Relaxed point defects in CoNi3Al4 (Im-3m)

Each is one defect in a periodic cell, named by the atoms that it adds and removes. Nearby atoms may have rearranged, and its site needn't be the most stable one. Unless it was free, the lattice is the bulk crystal's, which may come from another functional.

One Co vacancy (Al32Co7Ni24, net moment 10 μB), relaxed in r2SCAN:
63
Lattice="5.7256 5.7256 -5.7256 5.7256 5.7256 5.7256 5.7256 -5.7256 5.7256" pbc="T T T"
Al 4.327 4.327 -4.327
Co 2.863 2.863 -2.863
Ni 5.726 2.886 -2.886
Ni 5.726 5.726 -2.818
Al 1.399 1.399 -1.399
Al 4.301 1.437 -1.437
Al 7.151 1.437 -1.437
Al 4.289 4.289 -1.425
Al 7.163 4.289 -1.425
Al 7.163 7.163 -1.425
Ni 2.908 0 0
Co 5.726 0 0
Ni 8.543 0 0
Ni 2.839 2.839 0
Ni 8.612 2.839 0
Ni 5.726 2.863 0
Co 5.726 5.726 0
Ni 8.588 5.726 0
Ni 8.612 8.612 0
Al 1.399 -1.399 1.399
Al 4.301 -1.437 1.437
Al 7.151 -1.437 1.437
Al 1.399 1.399 1.399
Al 4.301 1.437 1.437
Al 7.151 1.437 1.437
Al 10.052 1.399 1.399
Al 4.289 4.289 1.425
Al 7.163 4.289 1.425
Al 10.014 4.301 1.437
Al 7.163 7.163 1.425
Al 10.014 7.151 1.437
Ni 2.839 0 2.839
Ni 8.612 0 2.839
Ni 11.451 2.839 2.839
Ni 5.726 5.726 2.818
Co 2.863 -2.863 2.863
Ni 5.726 -2.886 2.886
Ni 5.726 0 2.863
Co 2.863 2.863 2.863
Ni 5.726 2.886 2.886
Co 8.588 2.863 2.863
Ni 8.565 5.726 2.886
Ni 11.451 5.726 2.863
Al 4.327 -4.327 4.327
Al 4.289 -1.425 4.289
Al 7.163 -1.425 4.289
Al 4.289 1.425 4.289
Al 7.163 1.425 4.289
Al 10.014 1.437 4.301
Al 4.327 4.327 4.327
Al 7.124 4.327 4.327
Al 10.026 4.289 4.289
Al 12.876 4.289 4.289
Ni 5.726 -2.818 5.726
Co 5.726 0 5.726
Ni 8.588 0 5.726
Ni 5.726 2.818 5.726
Ni 8.565 2.886 5.726
Ni 11.451 2.863 5.726
Al 7.163 -1.425 7.163
Al 7.163 1.425 7.163
Al 10.014 1.437 7.151
Ni 8.612 0 8.612
